Relaxed structures from a DFT study of interstitial H in amorphous In-Zn oxide (In:Zn = 1:1)

They can include metastable forms and reference structures, such as a clean host or a free molecule. Learned potentials proposed many of the starting structures, and made any amorphous part.

A periodic cell (HIn36O90Zn36, charge +1), relaxed in r2SCAN:
163
Lattice="12.7732 0 0 0 12.7732 0 0 0 12.7732" pbc="T T T"
O 10.922 9.5 0.058
O 2.025 0.333 0.339
O 8.93 5.272 0.275
Zn 9.886 6.959 0.344
O 5.132 8.789 0.277
O 7.188 0.93 0.413
Zn 3.523 11.869 0.389
O 4.214 3.033 0.515
Zn 1.869 9.439 0.452
Zn 6.624 11.841 0.516
O 0.917 7.801 0.621
In 0.196 12.017 0.638
O 11.883 4.124 1.028
Zn 0.023 2.449 1.095
O 6.152 5.697 1.123
O 3.148 5.807 1.133
O 8.277 8.023 1.053
In 9.231 9.941 1.107
Zn 9.073 1.059 1.217
Zn 5.748 1.931 1.21
Zn 12.07 8.682 1.444
O 3.136 10.35 1.56
O 9.238 11.996 1.7
O 4.503 0.439 1.751
O 12.22 0.759 1.81
O 0.398 10.317 1.806
O 9.184 2.931 1.86
O 1.69 3.244 1.877
Zn 7.731 4.423 1.892
Zn 4.742 4.594 1.905
O 11.042 7.084 1.909
In 2.69 1.4 2.119
Zn 1.979 6.996 2.105
Zn 6.991 7.075 2.272
In 4.952 9.574 2.279
Zn 12.008 5.413 2.427
O 6.492 11.131 2.44
O 6.179 3.222 2.643
O 5.501 7.86 3.244
O 0.881 5.904 3.331
O 9.444 9.485 3.317
Zn 5.09 12.309 3.344
O 8.136 5.907 3.401
In 1.963 10.505 3.38
In 8.443 11.405 3.492
O 1.804 0.002 3.551
O 2.298 8.298 3.583
In 10.11 3.094 3.716
In 9.933 7.147 3.702
In 2.014 4.199 3.803
O 4.034 4.906 3.776
In 12.445 0.158 3.885
O 4.048 10.736 3.911
O 3.053 2.319 4.077
O 10.856 5.005 4.05
O 10.566 12.052 4.318
O 11.758 2.053 4.432
In 5.043 2.892 4.351
O 11.744 8.148 4.374
In 4.171 6.954 4.572
O 0.273 10.897 4.71
In 11.06 10.043 4.753
O 5.05 0.708 4.873
O 8.803 2.019 4.899
In 0.84 7.441 4.977
Zn 7.752 5.825 5.365
O 8.071 11.861 5.414
In 2.683 0.788 5.528
Zn 9.653 0.426 5.633
O 1.177 3.854 5.646
O 5.926 6.287 5.849
O 9.465 6.739 5.774
Zn 4.239 10.492 5.774
O 2.579 6.489 5.889
Zn 10.987 5.427 6.008
Zn 6.321 12.54 5.971
Zn 7.519 2.711 6.088
O 4.267 8.578 6.105
O 5.639 3.336 6.244
In 12.448 2.644 6.343
O 2.771 11.617 6.45
O 0.65 0.814 6.465
O 12.557 6.352 6.643
O 10.048 9.822 6.646
O 5.972 10.685 6.573
Zn 0.939 10.874 6.554
O 1.064 8.882 6.736
Zn 5.96 8.053 6.794
Zn 8.051 10.343 6.77
H 9.143 4.239 6.916
O 8.17 4.408 6.885
O 10.828 3.739 7.092
O 7.002 1.156 7.201
In 1.504 5.188 7.208
Zn 9.528 7.957 7.267
O 3.4 1.542 7.401
In 5.129 5.062 7.385
O 10.232 0.171 7.458
O 7.622 8.39 7.613
In 2.952 8.329 7.683
Zn 10.757 11.092 7.997
In 12.628 7.896 8.149
In 5.31 1.818 8.233
O 3.266 4.596 8.239
O 12.72 11.2 8.207
Zn 3.071 12.271 8.284
Zn 0.162 0.45 8.373
O 0.748 3.466 8.411
In 8.471 0.507 8.502
O 4.922 6.96 8.527
Zn 5.8 10.768 8.489
O 7.785 11.285 8.483
Zn 2.56 2.738 8.672
O 1.695 6.886 8.686
O 10.689 7.562 8.788
O 4.893 12.442 8.803
Zn 10.52 2.957 8.867
O 5.821 3.816 8.968
Zn 7.738 4.15 8.954
O 3.008 9.949 9.055
O 8.7 2.492 9.316
In 7.022 7.615 9.533
O 1.723 0.009 9.599
O 11.783 1.556 9.569
O 8.263 5.794 9.785
In 3.294 6.054 9.841
O 10.361 10.815 9.916
O 5.988 9.555 9.977
Zn 10.175 6.035 10.075
In 1.07 10.76 10.052
O 0.108 8.804 10.169
O 6.123 1.495 10.296
O 3.401 2.192 10.358
In 0.083 3.577 10.392
In 8.206 10.642 10.412
O 10.864 4.196 10.524
O 8.711 12.765 10.576
O 8.621 8.586 10.674
Zn 5.085 12.759 10.674
In 10.811 0.14 10.833
In 10.76 8.913 10.758
In 4.124 9.583 11.013
In 5.093 3.23 11.132
O 1.315 5.231 11.096
Zn 2.017 1.081 11.242
In 7.948 1.812 11.344
O 3.118 7.66 11.26
O 4.077 5.006 11.421
O 6.333 6.976 11.398
In 0.662 7.159 11.432
O 11.194 6.94 11.545
O 12.486 11.922 11.456
O 2.323 10.524 11.73
Zn 7.434 5.457 11.806
O 7.019 3.586 11.899
O 0.95 2.614 12.005
O 5.015 11.514 12.017
O 9.987 1.687 12.239
Zn 7.05 8.591 12.359
O 7.735 10.49 12.457
In 10.234 3.737 12.674
In 2.417 4.138 12.714
In 4.617 6.744 12.659

A periodic cell (HIn36O90Zn36, charge +1), relaxed in HSE06:
163
Lattice="12.7732 0 0 0 12.7732 0 0 0 12.7732" pbc="T T T"
O 10.878 9.448 0.052
O 2.031 0.364 0.335
O 8.959 5.264 0.306
O 5.104 8.781 0.306
O 7.171 0.937 0.408
O 4.275 3.087 0.43
Zn 9.881 6.978 0.355
Zn 3.525 11.899 0.425
Zn 1.855 9.472 0.468
Zn 6.646 11.833 0.538
O 0.919 7.822 0.592
In 0.223 12.051 0.628
O 11.878 4.112 1.011
Zn 0.076 2.482 1.069
O 6.172 5.696 1.108
O 3.161 5.826 1.09
O 8.258 8.042 1.059
In 9.221 9.942 1.104
Zn 9.041 1.065 1.229
Zn 5.717 1.931 1.201
Zn 12.068 8.683 1.422
O 3.121 10.38 1.574
O 9.165 11.985 1.706
O 4.457 0.481 1.786
O 12.271 0.783 1.803
O 0.378 10.35 1.779
O 9.194 2.923 1.9
O 1.748 3.247 1.871
Zn 7.753 4.42 1.949
Zn 4.761 4.591 1.874
O 11.036 7.087 1.923
Zn 1.968 6.989 2.079
In 2.63 1.375 2.181
Zn 6.974 7.081 2.273
In 4.91 9.559 2.291
Zn 11.983 5.396 2.416
O 6.451 11.11 2.447
O 6.175 3.205 2.637
O 5.455 7.846 3.248
O 0.872 5.883 3.282
O 9.427 9.486 3.311
Zn 5.045 12.287 3.345
O 8.13 5.928 3.412
In 1.924 10.504 3.378
O 2.193 8.345 3.527
In 8.405 11.368 3.493
O 1.777 12.76 3.581
In 10.116 3.066 3.748
O 4.046 4.877 3.735
In 9.935 7.127 3.711
In 2.03 4.221 3.809
In 12.414 0.142 3.857
O 4.013 10.707 3.919
O 3.029 2.309 4.114
O 10.843 4.98 4.051
In 5.028 2.86 4.324
O 10.543 12.038 4.29
O 11.71 8.147 4.391
O 11.753 2.016 4.452
In 4.211 6.893 4.595
O 0.228 10.91 4.698
In 11.028 10.04 4.752
O 5.037 0.689 4.869
O 8.807 2.012 4.921
In 0.814 7.436 4.919
Zn 7.762 5.824 5.383
O 8.047 11.831 5.403
Zn 9.635 0.394 5.622
In 2.693 0.781 5.569
O 1.161 3.861 5.629
O 2.524 6.426 5.708
O 5.922 6.274 5.846
O 9.476 6.728 5.778
Zn 4.244 10.457 5.767
Zn 10.998 5.415 6.014
Zn 6.314 12.541 5.981
Zn 7.527 2.7 6.119
O 5.675 3.348 6.165
O 4.219 8.535 6.187
In 12.465 2.642 6.334
O 0.682 0.841 6.512
Zn 0.889 10.928 6.54
O 2.758 11.597 6.461
O 12.579 6.344 6.636
O 10.046 9.828 6.644
O 5.942 10.697 6.595
O 0.986 8.906 6.708
Zn 8.023 10.326 6.784
H 9.137 4.243 6.944
O 8.171 4.405 6.906
Zn 5.909 7.973 6.903
O 10.855 3.721 7.093
O 6.985 1.143 7.228
In 1.545 5.211 7.157
Zn 9.515 7.965 7.264
O 3.432 1.552 7.403
In 5.207 4.995 7.378
O 10.205 0.159 7.452
O 7.614 8.401 7.618
In 2.83 8.519 7.675
Zn 10.758 11.097 7.999
In 12.622 7.864 8.132
O 3.306 4.655 8.18
O 12.721 11.223 8.226
In 5.303 1.745 8.294
Zn 3.063 12.188 8.324
Zn 0.198 0.467 8.408
O 0.787 3.519 8.422
In 8.471 0.5 8.504
Zn 5.814 10.759 8.512
O 7.783 11.284 8.504
Zn 2.598 2.788 8.639
O 5.142 6.844 8.567
O 1.775 6.942 8.605
O 10.702 7.548 8.773
Zn 10.54 2.946 8.873
O 5.836 3.737 8.942
O 4.879 12.417 8.85
Zn 7.744 4.128 9.027
O 2.971 10.039 9.07
O 8.722 2.466 9.317
O 1.73 0.004 9.636
O 11.798 1.556 9.585
In 7.055 7.592 9.556
O 8.281 5.79 9.795
In 3.385 6.126 9.766
O 10.376 10.802 9.919
O 5.956 9.534 9.993
Zn 10.181 6.024 10.078
O 0.116 8.785 10.148
In 1.029 10.779 10.085
O 6.13 1.467 10.332
O 3.44 2.216 10.318
In 0.113 3.635 10.384
In 8.243 10.64 10.41
O 10.892 4.189 10.531
O 8.739 12.762 10.572
O 8.637 8.597 10.651
In 10.762 8.9 10.742
Zn 5.104 12.736 10.712
In 10.814 0.163 10.832
In 4.127 9.607 11.048
In 5.116 3.256 11.104
O 1.316 5.274 11.091
Zn 2.059 1.128 11.229
O 3.182 7.683 11.2
In 7.952 1.794 11.342
O 4.085 5.035 11.352
O 6.364 6.998 11.432
In 0.638 7.162 11.433
O 11.195 6.945 11.537
O 12.443 11.906 11.48
O 2.309 10.521 11.726
O 7.062 3.602 11.785
Zn 7.435 5.475 11.886
O 0.999 2.665 11.977
O 5.007 11.507 12.062
O 9.97 1.692 12.249
Zn 7.024 8.622 12.372
O 7.745 10.496 12.44
In 4.624 6.748 12.624
In 10.233 3.73 12.676
In 2.462 4.162 12.678

A periodic cell (HIn36O90Zn36, charge +1), relaxed in r2SCAN:
163
Lattice="12.7732 0 0 0 12.7732 0 0 0 12.7732" pbc="T T T"
O 10.945 9.558 0.06
O 8.953 5.276 0.153
O 5.159 8.809 0.247
O 1.986 0.313 0.362
O 7.171 0.918 0.418
Zn 9.888 6.948 0.378
Zn 1.873 9.428 0.445
Zn 3.496 11.851 0.39
O 4.198 3.017 0.492
Zn 6.572 11.835 0.45
O 0.921 7.794 0.634
In 0.15 11.993 0.653
O 8.286 8.02 1.044
Zn 0.019 2.445 1.117
O 11.864 4.112 1.083
O 6.138 5.673 1.133
O 3.161 5.816 1.144
In 9.229 9.942 1.104
Zn 9.075 1.041 1.201
Zn 5.678 1.855 1.21
Zn 7.537 4.177 1.4
Zn 12.069 8.686 1.443
O 3.143 10.322 1.56
O 9.274 11.996 1.695
O 4.454 0.399 1.759
O 12.207 0.755 1.816
O 9.133 2.932 1.786
O 0.406 10.307 1.817
O 1.688 3.245 1.888
Zn 4.713 4.6 1.935
O 11.048 7.101 1.93
In 2.654 1.38 2.135
Zn 1.985 7.001 2.123
Zn 7.022 7.003 2.293
In 4.973 9.568 2.27
O 6.494 11.141 2.415
Zn 12.001 5.432 2.461
O 6.115 3.176 2.601
O 5.466 7.82 3.192
O 0.889 5.906 3.349
O 9.463 9.513 3.318
Zn 5.099 12.301 3.349
In 1.967 10.5 3.385
O 8.17 6.097 3.531
In 8.447 11.422 3.478
O 1.788 -0.001 3.567
O 2.294 8.294 3.608
In 10.048 3.147 3.655
In 2.01 4.197 3.819
O 4.029 4.902 3.802
In 9.947 7.195 3.754
In 12.434 0.178 3.901
O 4.055 10.73 3.907
O 3.045 2.315 4.08
O 10.856 5.01 4.072
O 10.564 12.069 4.332
O 11.707 2.083 4.39
In 5.037 2.888 4.356
O 11.758 8.162 4.414
In 4.176 6.96 4.581
O 0.275 10.9 4.717
O 8.778 2.032 4.847
In 11.065 10.063 4.763
O 5.054 0.713 4.869
In 0.855 7.435 5.007
Zn 7.781 5.903 5.427
O 8.06 11.876 5.399
In 2.669 0.803 5.542
Zn 9.637 0.458 5.617
O 1.177 3.845 5.661
Zn 4.239 10.511 5.774
O 5.928 6.312 5.883
O 2.607 6.473 5.926
O 9.525 6.754 5.866
Zn 7.512 2.728 6.047
Zn 11.002 5.44 6.033
Zn 6.321 12.556 5.976
O 4.265 8.598 6.097
In 12.411 2.65 6.294
O 5.636 3.354 6.251
O 0.623 0.829 6.435
O 2.764 11.629 6.446
O 5.963 10.707 6.596
Zn 0.941 10.861 6.556
O 12.588 6.339 6.668
O 10.044 9.855 6.655
Zn 5.966 8.105 6.772
O 1.089 8.877 6.756
Zn 8.051 10.372 6.766
H 9.171 4.221 6.886
O 8.197 4.397 6.863
O 10.837 3.744 7.111
O 7.019 1.183 7.192
In 1.525 5.163 7.237
Zn 9.548 8.001 7.31
O 10.225 0.208 7.445
O 3.412 1.567 7.395
In 5.107 5.088 7.394
O 7.623 8.413 7.61
In 2.982 8.322 7.703
Zn 10.755 11.128 7.995
In 5.331 1.856 8.218
In 12.649 7.894 8.164
O 12.719 11.214 8.201
O 3.277 4.569 8.294
Zn 3.088 12.233 8.285
Zn 0.165 0.467 8.352
O 0.787 3.442 8.44
In 8.473 0.534 8.509
O 4.875 6.996 8.532
Zn 5.809 10.84 8.521
O 7.798 11.31 8.479
Zn 2.582 2.69 8.724
O 1.704 6.883 8.709
O 10.711 7.589 8.82
O 4.896 12.499 8.811
Zn 10.53 2.955 8.876
Zn 7.764 4.159 8.875
O 5.843 3.859 8.981
O 3.017 9.978 9.052
O 8.705 2.516 9.346
In 7.006 7.658 9.516
O 1.725 0.018 9.581
O 11.789 1.559 9.568
O 8.282 5.807 9.732
In 3.298 6.069 9.864
O 10.367 10.832 9.918
O 5.997 9.581 9.975
In 1.069 10.77 10.047
Zn 10.2 6.056 10.08
O 0.121 8.816 10.181
O 6.139 1.555 10.312
O 3.477 2.042 10.401
In 0.097 3.588 10.393
In 8.201 10.66 10.411
O 10.886 4.215 10.518
O 8.715 0.003 10.575
Zn 4.819 0.215 10.678
O 8.621 8.598 10.666
In 10.815 0.143 10.826
In 10.766 8.933 10.772
In 4.14 9.622 11.019
O 1.317 5.237 11.126
In 5.114 3.247 11.173
Zn 1.942 1.044 11.267
O 3.14 7.677 11.278
In 7.945 1.808 11.362
O 4.075 4.999 11.43
O 6.342 6.955 11.37
In 0.661 7.168 11.443
O 12.513 11.964 11.45
Zn 7.515 5.457 11.622
O 11.201 6.961 11.565
O 2.316 10.527 11.731
O 4.967 11.613 11.948
O 0.952 2.62 12.011
O 7.043 3.596 12.067
O 9.997 1.686 12.225
Zn 7.076 8.573 12.35
O 7.73 10.494 12.454
In 10.274 3.735 12.65
In 2.412 4.146 12.741
In 4.641 6.751 12.663

A periodic cell (HIn36O90Zn36, charge +1), relaxed in HSE06:
163
Lattice="12.7732 0 0 0 12.7732 0 0 0 12.7732" pbc="T T T"
O 10.904 9.503 0.053
O 8.978 5.267 0.164
O 5.146 8.802 0.28
O 1.995 0.344 0.356
O 7.155 0.916 0.41
O 4.243 3.063 0.425
Zn 9.878 6.963 0.394
Zn 3.496 11.873 0.417
Zn 1.863 9.455 0.458
Zn 6.586 11.821 0.468
O 0.924 7.812 0.61
In 0.184 12.025 0.64
Zn 0.068 2.475 1.097
O 11.862 4.103 1.064
O 6.15 5.672 1.133
O 3.174 5.833 1.106
O 8.275 8.038 1.053
In 9.223 9.943 1.101
Zn 9.042 1.039 1.204
Zn 5.65 1.855 1.195
Zn 7.535 4.16 1.393
Zn 12.067 8.689 1.427
O 3.131 10.345 1.573
O 9.213 11.984 1.705
O 4.413 0.433 1.786
O 12.248 0.775 1.801
O 9.137 2.924 1.807
O 0.39 10.337 1.791
O 1.741 3.247 1.886
Zn 4.724 4.596 1.915
O 11.045 7.103 1.944
Zn 1.975 6.992 2.102
In 2.608 1.361 2.188
Zn 7.006 7.013 2.301
In 4.934 9.553 2.285
O 6.456 11.119 2.423
Zn 11.976 5.416 2.455
O 6.102 3.155 2.596
O 5.422 7.813 3.207
O 0.88 5.886 3.311
O 9.454 9.517 3.313
Zn 5.056 12.282 3.35
In 1.932 10.498 3.382
In 8.411 11.385 3.479
O 8.165 6.147 3.55
O 2.203 8.334 3.562
O 1.759 12.762 3.588
In 10.045 3.121 3.669
In 2.022 4.213 3.829
O 4.036 4.873 3.775
In 9.948 7.189 3.762
In 12.403 0.16 3.861
O 4.02 10.707 3.917
O 3.021 2.305 4.117
O 10.838 4.983 4.071
In 5.022 2.858 4.336
O 10.548 12.057 4.308
O 11.701 2.05 4.389
O 11.73 8.163 4.431
In 4.203 6.91 4.603
O 0.237 10.911 4.707
In 11.038 10.062 4.765
O 5.046 0.698 4.864
O 8.784 2.024 4.859
In 0.83 7.431 4.961
Zn 7.79 5.918 5.439
O 8.04 11.846 5.388
Zn 9.619 0.426 5.607
In 2.669 0.801 5.58
O 1.157 3.853 5.65
O 2.548 6.423 5.77
Zn 4.241 10.485 5.771
O 5.918 6.292 5.878
O 9.54 6.744 5.875
Zn 11.011 5.427 6.037
Zn 6.317 12.556 5.984
Zn 7.519 2.716 6.063
O 5.661 3.352 6.194
O 4.219 8.563 6.169
In 12.415 2.644 6.268
O 0.65 0.859 6.484
Zn 0.898 10.91 6.545
O 2.753 11.621 6.459
O 5.936 10.719 6.614
O 12.604 6.333 6.671
O 1.016 8.9 6.736
O 10.042 9.86 6.654
Zn 8.021 10.352 6.78
H 9.178 4.213 6.895
O 8.21 4.39 6.875
Zn 5.91 8.022 6.88
O 10.858 3.721 7.109
O 7.014 1.172 7.212
In 1.557 5.182 7.197
Zn 9.538 8.007 7.308
O 10.201 0.197 7.44
O 3.439 1.587 7.398
In 5.177 5.03 7.39
O 7.614 8.418 7.612
In 2.87 8.49 7.696
Zn 10.755 11.131 7.998
O 3.313 4.632 8.243
In 12.645 7.865 8.156
O 12.721 11.233 8.223
In 5.333 1.805 8.255
Zn 3.081 12.187 8.319
Zn 0.194 0.482 8.389
In 8.476 0.526 8.513
O 0.825 3.502 8.467
Zn 5.819 10.837 8.54
O 7.796 11.309 8.496
O 1.782 6.937 8.639
O 5.087 6.904 8.563
Zn 2.616 2.745 8.701
O 10.723 7.577 8.811
O 4.887 12.488 8.839
Zn 10.557 2.938 8.885
Zn 7.785 4.138 8.891
O 5.864 3.795 8.962
O 2.991 10.049 9.065
O 8.727 2.495 9.35
In 7.025 7.644 9.536
O 1.731 0.013 9.62
O 11.801 1.551 9.588
O 8.29 5.791 9.746
In 3.385 6.141 9.801
O 10.372 10.82 9.922
O 5.978 9.569 9.989
Zn 10.203 6.045 10.081
In 1.039 10.784 10.077
O 0.126 8.797 10.168
O 6.149 1.544 10.335
O 3.507 2.072 10.373
In 0.125 3.649 10.398
In 8.226 10.656 10.409
O 10.91 4.207 10.525
O 8.732 -0.001 10.572
O 8.632 8.605 10.643
Zn 4.845 0.203 10.7
In 10.814 0.153 10.826
In 10.762 8.923 10.757
In 5.137 3.269 11.15
O 1.318 5.283 11.13
In 4.151 9.642 11.053
O 3.226 7.699 11.226
Zn 1.987 1.095 11.258
In 7.948 1.794 11.361
O 4.086 5.022 11.366
O 6.379 6.97 11.404
In 0.612 7.165 11.455
O 12.466 11.93 11.471
Zn 7.539 5.462 11.641
O 11.193 6.964 11.557
O 2.309 10.522 11.727
O 0.996 2.67 11.99
O 7.066 3.592 12.042
O 4.959 11.61 11.978
O 9.982 1.686 12.23
Zn 7.062 8.594 12.364
O 7.741 10.498 12.439
In 4.659 6.75 12.638
In 10.272 3.721 12.655
In 2.455 4.169 12.711

A periodic cell (HIn36O90Zn36, charge +1), relaxed in r2SCAN:
163
Lattice="12.7732 0 0 0 12.7732 0 0 0 12.7732" pbc="T T T"
O 8.973 5.256 0.121
O 10.971 9.56 0.064
O 5.164 8.773 0.255
O 1.996 0.32 0.351
O 7.136 0.888 0.366
Zn 9.904 6.923 0.372
Zn 3.5 11.852 0.371
O 4.192 2.993 0.486
Zn 1.889 9.422 0.46
Zn 6.629 11.785 0.514
O 0.943 7.781 0.626
In 0.165 11.972 0.641
O 8.305 7.997 1.045
O 6.147 5.646 1.146
O 3.166 5.781 1.135
In 9.252 9.914 1.112
Zn 9.021 1.016 1.185
Zn 5.669 1.828 1.201
Zn 0.019 2.412 1.158
O 11.632 3.914 1.435
Zn 7.501 4.147 1.373
Zn 12.09 8.664 1.436
O 3.159 10.329 1.562
O 9.228 11.977 1.684
O 4.449 0.379 1.762
O 12.215 0.703 1.829
O 9.027 2.892 1.757
O 0.424 10.29 1.817
O 1.69 3.243 1.881
Zn 4.697 4.587 1.942
O 11.061 7.084 1.927
In 2.659 1.376 2.135
Zn 2.011 6.988 2.111
Zn 7.034 6.985 2.295
In 4.97 9.55 2.276
O 6.495 11.118 2.444
Zn 12.014 5.45 2.519
O 6.073 3.15 2.593
O 5.474 7.803 3.189
O 9.475 9.504 3.321
O 0.912 5.915 3.351
In 1.977 10.494 3.385
Zn 5.085 12.286 3.358
In 10.13 3.156 3.529
O 8.183 6.102 3.538
In 8.462 11.408 3.491
O 2.318 8.288 3.598
O 1.81 12.762 3.573
In 2.008 4.188 3.811
O 4.026 4.899 3.818
In 9.958 7.191 3.762
In 12.454 0.163 3.903
O 4.057 10.713 3.92
O 3.039 2.311 4.088
O 10.851 5.023 4.112
O 10.579 12.055 4.317
O 11.726 2.067 4.387
In 5.032 2.88 4.361
O 11.779 8.168 4.387
In 4.178 6.961 4.582
O 0.296 10.897 4.73
O 8.842 2.073 4.796
In 11.084 10.06 4.766
O 5.045 0.701 4.88
In 0.867 7.449 5.004
Zn 7.803 5.895 5.428
O 8.09 11.897 5.404
In 2.677 0.797 5.548
Zn 9.675 0.5 5.577
O 1.161 3.863 5.649
Zn 4.241 10.509 5.788
O 5.943 6.309 5.874
O 2.607 6.502 5.934
O 9.532 6.77 5.877
Zn 7.553 2.722 5.994
Zn 6.34 12.553 5.965
Zn 10.995 5.438 6.054
O 4.283 8.595 6.106
O 5.663 3.338 6.245
In 12.404 2.658 6.294
O 0.646 0.846 6.452
O 2.789 11.64 6.479
O 5.995 10.691 6.556
Zn 0.967 10.871 6.57
O 12.582 6.364 6.665
O 10.072 9.851 6.661
Zn 5.991 8.1 6.761
O 1.102 8.887 6.762
Zn 8.088 10.375 6.753
H 9.185 4.204 6.879
O 8.21 4.387 6.853
O 10.831 3.744 7.136
O 7.05 1.187 7.17
In 1.511 5.184 7.222
Zn 9.561 7.999 7.331
O 10.254 0.206 7.413
O 3.425 1.558 7.425
In 5.134 5.085 7.38
O 7.636 8.418 7.614
In 2.992 8.311 7.704
Zn 10.788 11.134 7.991
In 5.36 1.863 8.187
O 3.285 4.599 8.237
In 12.659 7.907 8.169
O 12.747 11.23 8.214
Zn 3.114 12.301 8.308
Zn 0.194 0.48 8.368
O 0.758 3.469 8.409
In 8.506 0.516 8.475
O 4.907 6.984 8.539
Zn 5.824 10.773 8.47
O 7.808 11.298 8.468
Zn 2.575 2.748 8.69
O 1.707 6.882 8.724
O 10.729 7.586 8.837
O 4.951 12.473 8.79
Zn 10.532 2.957 8.899
Zn 7.773 4.157 8.853
O 5.849 3.848 8.972
O 3.044 9.954 9.066
O 8.696 2.502 9.338
In 7.023 7.644 9.515
O 1.756 0.037 9.609
O 11.792 1.551 9.571
O 8.303 5.795 9.721
In 3.321 6.045 9.849
O 10.378 10.832 9.915
O 6.009 9.574 9.971
Zn 10.219 6.045 10.109
In 1.101 10.782 10.053
O 0.141 8.831 10.18
O 6.07 1.548 10.311
In 0.113 3.569 10.38
In 8.223 10.639 10.399
O 3.243 2.36 10.475
O 10.895 4.194 10.564
O 8.694 12.771 10.553
O 8.647 8.583 10.656
Zn 5.166 12.719 10.665
In 10.813 0.131 10.83
In 10.793 8.926 10.778
In 4.144 9.572 11.02
O 1.332 5.218 11.118
In 5.072 3.227 11.171
Zn 1.959 1.097 11.286
In 7.935 1.811 11.333
O 3.125 7.652 11.274
O 4.12 5.028 11.433
O 6.367 6.95 11.376
In 0.73 7.179 11.416
O 12.516 11.949 11.443
Zn 7.527 5.435 11.6
O 11.242 6.955 11.57
O 2.339 10.519 11.741
O 7.022 3.582 12.036
O 5.018 11.499 12.014
O 0.837 2.631 12.076
O 9.979 1.654 12.221
Zn 7.091 8.556 12.355
O 7.762 10.464 12.448
In 10.276 3.69 12.683
In 2.429 4.104 12.691
In 4.658 6.727 12.671

A periodic cell (HIn36O90Zn36, charge +1), relaxed in HSE06:
163
Lattice="12.7732 0 0 0 12.7732 0 0 0 12.7732" pbc="T T T"
O 10.908 9.484 0.054
O 8.99 5.257 0.161
O 2.026 0.354 0.336
O 5.141 8.77 0.292
O 7.165 0.904 0.405
O 4.242 3.044 0.424
Zn 9.894 6.954 0.386
Zn 3.513 11.872 0.418
Zn 1.869 9.457 0.466
Zn 6.649 11.798 0.53
O 0.935 7.81 0.603
In 0.217 12.036 0.626
Zn 0.08 2.474 1.089
O 11.871 4.1 1.065
O 6.161 5.655 1.139
O 3.178 5.817 1.107
O 8.283 8.022 1.06
In 9.237 9.924 1.115
Zn 9.056 1.035 1.207
Zn 5.662 1.843 1.192
Zn 7.549 4.153 1.401
Zn 12.081 8.681 1.42
O 3.14 10.349 1.575
O 9.184 11.974 1.705
O 4.428 0.424 1.792
O 12.264 0.771 1.794
O 9.147 2.916 1.812
O 0.396 10.343 1.781
O 1.75 3.243 1.883
Zn 4.729 4.58 1.913
O 11.052 7.099 1.943
Zn 1.981 6.986 2.095
In 2.624 1.363 2.182
Zn 7.013 7.001 2.304
In 4.929 9.538 2.292
Zn 11.981 5.412 2.454
O 6.462 11.096 2.451
O 6.109 3.141 2.593
O 5.43 7.801 3.214
O 0.885 5.882 3.303
O 9.456 9.51 3.32
In 1.932 10.498 3.379
Zn 5.056 12.268 3.358
O 2.195 8.341 3.544
In 8.418 11.378 3.496
O 8.173 6.13 3.55
O 1.767 12.76 3.581
In 10.043 3.118 3.68
In 2.03 4.212 3.822
O 4.047 4.862 3.772
In 9.954 7.18 3.76
In 12.407 0.157 3.854
O 4.018 10.695 3.923
O 3.028 2.299 4.116
O 10.844 4.978 4.071
In 5.029 2.849 4.334
O 10.548 12.051 4.301
O 11.691 2.034 4.406
O 11.732 8.164 4.423
In 4.221 6.89 4.608
O 0.241 10.916 4.708
In 11.045 10.059 4.768
O 5.049 0.688 4.868
O 8.778 2.02 4.868
In 0.833 7.435 4.945
Zn 7.801 5.904 5.439
O 8.049 11.849 5.403
Zn 9.634 0.429 5.607
In 2.679 0.789 5.573
O 1.157 3.852 5.638
O 2.545 6.421 5.741
Zn 4.243 10.47 5.775
O 5.93 6.282 5.88
O 9.545 6.74 5.874
Zn 11.014 5.421 6.037
Zn 6.321 12.555 5.994
Zn 7.512 2.701 6.079
O 5.662 3.345 6.19
O 4.226 8.548 6.181
In 12.424 2.642 6.276
O 0.664 0.857 6.489
Zn 0.907 10.916 6.546
O 2.765 11.615 6.47
O 5.944 10.71 6.605
O 12.604 6.34 6.658
O 1.019 8.905 6.73
O 10.052 9.855 6.656
Zn 8.033 10.348 6.784
H 9.18 4.198 6.897
O 8.212 4.38 6.879
Zn 5.917 8.003 6.892
O 10.852 3.714 7.104
O 6.997 1.166 7.237
In 1.556 5.194 7.174
Zn 9.543 8.001 7.31
O 10.204 0.19 7.443
O 3.44 1.554 7.408
In 5.198 5.014 7.393
O 7.621 8.415 7.617
In 2.867 8.5 7.699
Zn 10.769 11.128 7.999
In 12.649 7.866 8.149
O 3.316 4.644 8.208
O 12.733 11.236 8.226
In 5.315 1.788 8.296
Zn 3.092 12.218 8.326
Zn 0.212 0.482 8.394
O 0.805 3.515 8.434
In 8.478 0.513 8.512
Zn 5.821 10.788 8.522
O 7.794 11.296 8.506
O 1.789 6.937 8.629
O 5.115 6.879 8.573
Zn 2.604 2.775 8.656
O 10.732 7.57 8.809
Zn 10.562 2.933 8.883
Zn 7.791 4.13 8.896
O 4.907 12.456 8.863
O 5.872 3.775 8.97
O 3.003 10.041 9.077
O 8.73 2.484 9.354
In 7.041 7.63 9.543
O 1.745 0.016 9.63
O 11.809 1.547 9.586
O 8.303 5.778 9.752
In 3.389 6.12 9.793
O 10.382 10.812 9.92
O 5.975 9.55 9.994
Zn 10.218 6.038 10.084
In 1.055 10.788 10.08
O 0.141 8.799 10.16
O 3.465 2.198 10.329
O 6.144 1.522 10.36
In 0.141 3.637 10.384
In 8.248 10.64 10.413
O 10.923 4.197 10.522
O 8.649 8.591 10.638
O 8.736 12.765 10.575
Zn 5.093 0.015 10.727
In 10.824 0.146 10.824
In 10.782 8.913 10.757
O 1.339 5.276 11.105
In 4.149 9.603 11.061
Zn 2.061 1.128 11.24
In 5.126 3.254 11.155
O 3.203 7.677 11.225
In 7.966 1.798 11.364
O 4.107 5.029 11.371
O 6.392 6.966 11.413
In 0.656 7.169 11.439
O 12.465 11.906 11.47
Zn 7.543 5.451 11.646
O 11.221 6.955 11.552
O 2.326 10.52 11.732
O 0.997 2.667 11.989
O 7.065 3.581 12.037
O 5.011 11.52 12.049
O 9.994 1.679 12.232
Zn 7.065 8.584 12.378
O 7.764 10.475 12.443
In 10.29 3.718 12.648
In 4.667 6.729 12.641
In 2.46 4.161 12.697
